Relaxed structures: F-43m AlAs(110) on Imma SiB3(110)

4 cells of AlAs(110) on 2 of SiB3(110), with [1-10] along [1-11]; the film is strained by +4.3% and −1.4% in the plane and −0.7% along its normal. The learned potential PET-MAD placed the film on the substrate, for up to three pairs of terminations. DFT then relaxed up to 6 Å on each side of the interface, with the rest of the substrate held and the rest of the film rigid, and the same atoms of each slab alone.

The interface (36 Al, 36 As, 168 B and 56 Si atoms), relaxed in r2SCAN+rVV10:
296
Lattice="3.0998 7.5344 0 -9.2995 7.5344 0 0 0 56" pbc="T T F"
B -6.198 9.463 7.395
B 0.001 9.463 7.395
B -6.984 8.062 7.629
B -5.364 8.089 7.623
B -0.784 8.062 7.629
B 0.835 8.089 7.623
Si 0.012 3.077 7.961
Si -3.088 10.611 7.961
B -1.625 2.044 8.227
B -4.725 9.579 8.227
B -7.658 9.529 8.259
B -1.458 9.529 8.259
B -6.159 7.028 8.745
B 0.041 7.028 8.745
B -3.079 2.974 8.768
Si -3.481 4.936 8.84
B -6.179 10.509 8.768
Si -6.581 12.47 8.84
Si -5.786 5.079 8.931
Si 0.414 5.079 8.931
B -7.592 7.958 9.241
B -4.708 8.004 9.21
B -1.392 7.958 9.241
B 1.492 8.004 9.21
Si -3.047 7.031 9.683
Si -6.146 14.565 9.683
B -2.102 2.023 9.961
B -7.148 9.528 9.989
B -0.948 9.528 9.989
B -5.202 9.558 9.961
B -6.15 8.051 10.272
B 0.049 8.051 10.272
B 0.035 4.181 10.741
B -3.065 11.715 10.741
B -0.953 2.708 11.047
B -4.053 10.243 11.047
B 0.981 2.669 11.073
B -2.119 10.204 11.073
Si -3.092 5.145 11.258
Si -6.192 12.679 11.258
B -4.777 4.216 11.816
B 1.422 4.216 11.816
B -1.384 4.279 11.76
B -4.484 11.814 11.76
Si -5.791 7.19 12.11
Si 0.409 7.19 12.11
B -0.013 1.797 12.283
B -6.178 5.193 12.264
B 0.021 5.193 12.264
B -3.113 9.331 12.283
Si -3.476 7.328 12.39
Si 2.724 7.328 12.39
B -1.419 2.771 12.753
B -7.912 10.252 12.789
B -4.519 10.306 12.753
B -1.712 10.252 12.789
Si -6.215 9.415 13.347
Si -0.016 9.415 13.347
B -5.237 4.289 13.5
B -0.963 4.322 13.478
B 0.963 4.289 13.5
B -4.062 11.857 13.478
B -0.016 2.831 13.826
B -3.116 10.366 13.826
B -3.116 6.473 14.193
B -6.215 14.008 14.193
B -4.062 4.982 14.541
B -2.137 5.015 14.519
B -7.162 12.517 14.541
B -5.237 12.55 14.519
Si -6.215 7.424 14.672
Si -0.016 7.424 14.672
B -7.912 6.587 15.23
B -1.712 6.587 15.23
B -4.519 6.533 15.266
B 1.681 6.533 15.266
Si -0.394 1.958 15.621
Si -3.494 9.492 15.621
B -3.116 7.5 15.735
B 3.084 7.5 15.735
B -3.084 4.119 15.76
B -6.184 11.654 15.76
Si -5.806 9.661 15.874
Si 0.394 9.661 15.874
B -1.681 5.086 16.229
B -4.781 12.621 16.229
B -4.488 5.032 16.265
B 1.712 5.032 16.265
Si 0.016 4.195 16.823
Si -3.084 11.73 16.823
B -4.062 6.604 16.976
B -2.137 6.637 16.954
B 2.137 6.604 16.976
B -5.237 14.171 16.954
B -3.084 5.146 17.302
B -6.184 12.68 17.302
B -6.184 8.788 17.669
B 0.016 8.788 17.669
B -7.162 7.33 17.995
B -5.237 7.297 18.017
B -0.963 7.33 17.995
B 0.963 7.297 18.017
Si 0.016 2.204 18.148
Si -3.084 9.739 18.148
B -4.781 8.848 18.742
B 1.419 8.848 18.742
B -7.587 8.902 18.706
B -1.388 8.902 18.706
Si -2.706 4.273 19.097
Si -5.806 11.807 19.097
B -6.215 6.434 19.236
B -0.016 6.434 19.236
B -6.184 9.815 19.211
B 0.016 9.815 19.211
Si -0.394 4.442 19.35
Si -3.494 11.976 19.35
B -4.812 7.347 19.741
B 1.388 7.347 19.741
B -7.619 7.401 19.705
B -1.419 7.401 19.705
Si -3.116 6.51 20.299
Si -6.215 14.044 20.299
B -7.162 8.952 20.43
B -0.963 8.952 20.43
B -5.237 8.919 20.452
B 0.963 8.919 20.452
B -6.215 7.461 20.778
B -0.016 7.461 20.778
B -0.016 3.568 21.145
B -3.116 11.103 21.145
B -0.963 2.077 21.493
B -8.337 9.645 21.471
B -4.062 9.612 21.493
B -2.137 9.645 21.471
Si -3.116 4.519 21.625
Si -6.215 12.053 21.625
B -1.419 3.628 22.218
B 1.388 3.682 22.182
B -4.519 11.163 22.218
B -1.712 11.217 22.182
Si -6.594 6.588 22.573
Si -0.394 6.588 22.573
B 0.016 1.214 22.712
B -0.016 4.595 22.687
B -3.084 8.749 22.712
B -3.116 12.13 22.687
Si -2.706 6.756 22.826
Si -5.806 14.291 22.826
B -1.388 2.127 23.217
B -7.881 9.716 23.181
B -4.488 9.662 23.217
B -1.681 9.716 23.181
Si -6.184 8.825 23.774
Si 0.016 8.825 23.774
B -0.963 3.699 23.928
B 0.963 3.732 23.906
B -4.062 11.233 23.928
B -2.137 11.267 23.906
B 0.016 2.241 24.254
B -3.084 9.776 24.254
B -3.084 5.883 24.621
B -6.184 13.418 24.621
B -4.062 4.425 24.947
B -7.162 11.96 24.947
B -2.137 4.392 24.969
B -5.237 11.927 24.969
Si -6.184 6.834 25.1
Si 0.016 6.834 25.1
B -1.687 5.935 25.697
B -4.488 5.997 25.658
B 1.712 5.997 25.658
B -4.772 13.471 25.683
Si 0.42 1.341 26.052
Si -2.719 8.908 26.062
B -6.167 14.434 26.142
B -3.129 3.523 26.197
B -3.085 6.909 26.168
B -6.211 11.072 26.177
Si -6.563 9.08 26.296
Si -0.405 9.07 26.335
B 1.689 4.503 26.647
B -1.733 4.428 26.698
B -4.522 4.497 26.677
B -4.801 11.974 26.68
Si -0.035 3.546 27.119
Si -3.112 11.136 27.283
B -4.047 6.047 27.405
B -2.148 5.998 27.402
B 2.163 6.055 27.35
B -5.211 13.551 27.398
B -6.212 12.077 27.701
B -3.132 4.533 27.792
B -6.18 8.22 28.091
B -0.019 8.185 28.14
B -0.951 6.668 28.407
B 0.988 6.741 28.364
B -7.132 6.741 28.452
B -5.182 6.781 28.458
Si -0.017 1.615 28.591
Si -3.071 9.171 28.674
B -7.6 8.306 29.156
B 1.401 8.271 29.185
B -4.79 8.363 29.16
B -1.404 8.16 29.25
Si 0.676 3.839 29.541
B 0.066 5.742 29.523
Si -6.324 11.286 29.527
Si -3.597 3.544 29.634
B -6.196 9.294 29.576
B -6.136 5.92 29.703
B -0.016 9.128 29.765
Si -2.825 11.35 29.884
B 1.496 6.703 30.038
B -1.333 6.578 30.11
B -7.587 6.84 30.165
B -4.737 6.934 30.193
Si -6.1 13.34 30.648
B -0.799 8.047 30.946
B 0.951 8.156 30.912
B -7.09 8.444 30.859
B -5.327 8.494 30.872
Si -3.024 6.353 31.101
B 0.115 6.535 31.097
B -6.184 6.931 31.189
Al -3.953 9.822 31.866
As -3.594 4.322 32.193
As -8.141 9.707 32.245
As -2.2 8.219 32.451
Al -0.923 0.89 32.578
Al 0.635 5.166 32.639
Al -5.521 5.784 32.743
As -6.442 13.585 32.942
Al -6.674 9.394 34.341
As -4.474 10.653 34.31
Al -2.675 3.743 34.492
Al -1.142 7.53 34.563
As 0.921 8.905 34.62
As -0.651 5.105 34.668
As -6.088 6.97 34.742
Al -4.996 13.014 34.726
Al -3.164 10.266 36.436
Al -0.765 0.892 36.544
As -4.14 4.116 36.466
As -2.56 7.902 36.534
As -7.948 9.769 36.463
Al 0.78 4.61 36.575
Al -4.617 6.507 36.604
As -6.465 13.546 36.597
Al -2.728 3.689 38.52
As -0.625 5.069 38.52
As -6.05 6.952 38.52
Al -1.178 7.456 38.52
As 0.925 8.836 38.52
Al -6.602 9.34 38.52
As -4.5 10.72 38.52
Al -5.053 13.107 38.52
Al -0.79 0.863 40.511
As -4.112 4.127 40.511
Al 0.76 4.631 40.511
Al -4.665 6.514 40.511
As -2.562 7.894 40.511
As -7.987 9.778 40.511
Al -3.115 10.281 40.511
As -6.437 13.545 40.511
Al -2.728 3.689 42.501
As -0.625 5.069 42.501
As -6.05 6.952 42.501
Al -1.178 7.456 42.501
As 0.925 8.836 42.501
Al -6.602 9.34 42.501
As -4.5 10.72 42.501
Al -5.053 13.107 42.501
Al -0.778 0.858 44.472
As -4.088 4.117 44.507
Al 0.772 4.625 44.472
Al -4.652 6.508 44.472
As -2.538 7.884 44.507
As -7.963 9.767 44.507
Al -3.102 10.276 44.472
As -6.413 13.534 44.507
As -0.638 5.065 46.466
As -6.063 6.948 46.466
As 0.912 8.832 46.466
As -4.513 10.715 46.466
Al -2.742 3.682 46.565
Al -1.192 7.45 46.565
Al -6.617 9.333 46.565
Al -5.067 13.1 46.565
Al -0.391 0.706 47.988
Al 1.159 4.473 47.988
Al -4.266 6.357 47.988
Al -2.716 10.124 47.988
As -3.975 4.054 48.661
As -2.425 7.822 48.661
As -7.85 9.705 48.661
As -6.3 13.472 48.661

The strained slab of F-43m AlAs(110) alone (36 Al and 36 As atoms), relaxed in r2SCAN+rVV10:
72
Lattice="3.0998 7.5344 0 -9.2995 7.5344 0 0 0 30.24" pbc="T T F"
As -3.983 3.998 6.96
As -2.433 7.765 6.96
As -7.857 9.649 6.96
As -6.308 13.415 6.96
Al -0.406 0.653 7.629
Al 1.144 4.421 7.63
Al -4.281 6.304 7.629
Al -2.731 10.071 7.629
Al -2.755 3.624 9.063
Al -1.206 7.392 9.063
Al -6.63 9.275 9.063
Al -5.08 13.042 9.063
As -0.649 5.003 9.155
As -6.074 6.887 9.155
As 0.901 8.771 9.155
As -4.524 10.654 9.155
As -4.098 4.059 11.119
As -2.548 7.826 11.119
As -7.973 9.709 11.119
As -6.423 13.477 11.119
Al -0.79 0.801 11.154
Al 0.76 4.568 11.154
Al -4.665 6.452 11.154
Al -3.115 10.219 11.154
Al -2.736 3.629 13.127
As -0.634 5.009 13.127
As -6.058 6.892 13.127
Al -1.186 7.396 13.127
As 0.916 8.776 13.127
Al -6.611 9.28 13.127
As -4.508 10.66 13.127
Al -5.061 13.047 13.127
Al -0.799 0.804 15.118
As -4.121 4.067 15.118
Al 0.751 4.571 15.118
Al -4.674 6.454 15.118
As -2.571 7.834 15.118
As -7.996 9.718 15.118
Al -3.124 10.222 15.118
As -6.446 13.485 15.118
Al -2.736 3.629 17.108
As -0.634 5.009 17.108
As -6.058 6.892 17.108
Al -1.186 7.396 17.108
As 0.916 8.776 17.108
Al -6.611 9.28 17.108
As -4.508 10.66 17.108
Al -5.061 13.047 17.108
Al -0.786 0.798 19.079
As -4.096 4.057 19.113
Al 0.764 4.565 19.079
Al -4.661 6.449 19.079
As -2.546 7.824 19.113
As -7.971 9.707 19.113
Al -3.111 10.216 19.079
As -6.421 13.475 19.113
As -0.647 5.005 21.073
As -6.072 6.888 21.073
As 0.903 8.772 21.073
As -4.522 10.656 21.073
Al -2.751 3.623 21.172
Al -1.201 7.39 21.172
Al -6.625 9.273 21.172
Al -5.076 13.041 21.172
Al -0.4 0.646 22.595
Al 1.15 4.413 22.595
Al -4.274 6.297 22.595
Al -2.724 10.064 22.595
As -3.984 3.995 23.268
As -2.434 7.762 23.268
As -7.859 9.645 23.268
As -6.309 13.413 23.268
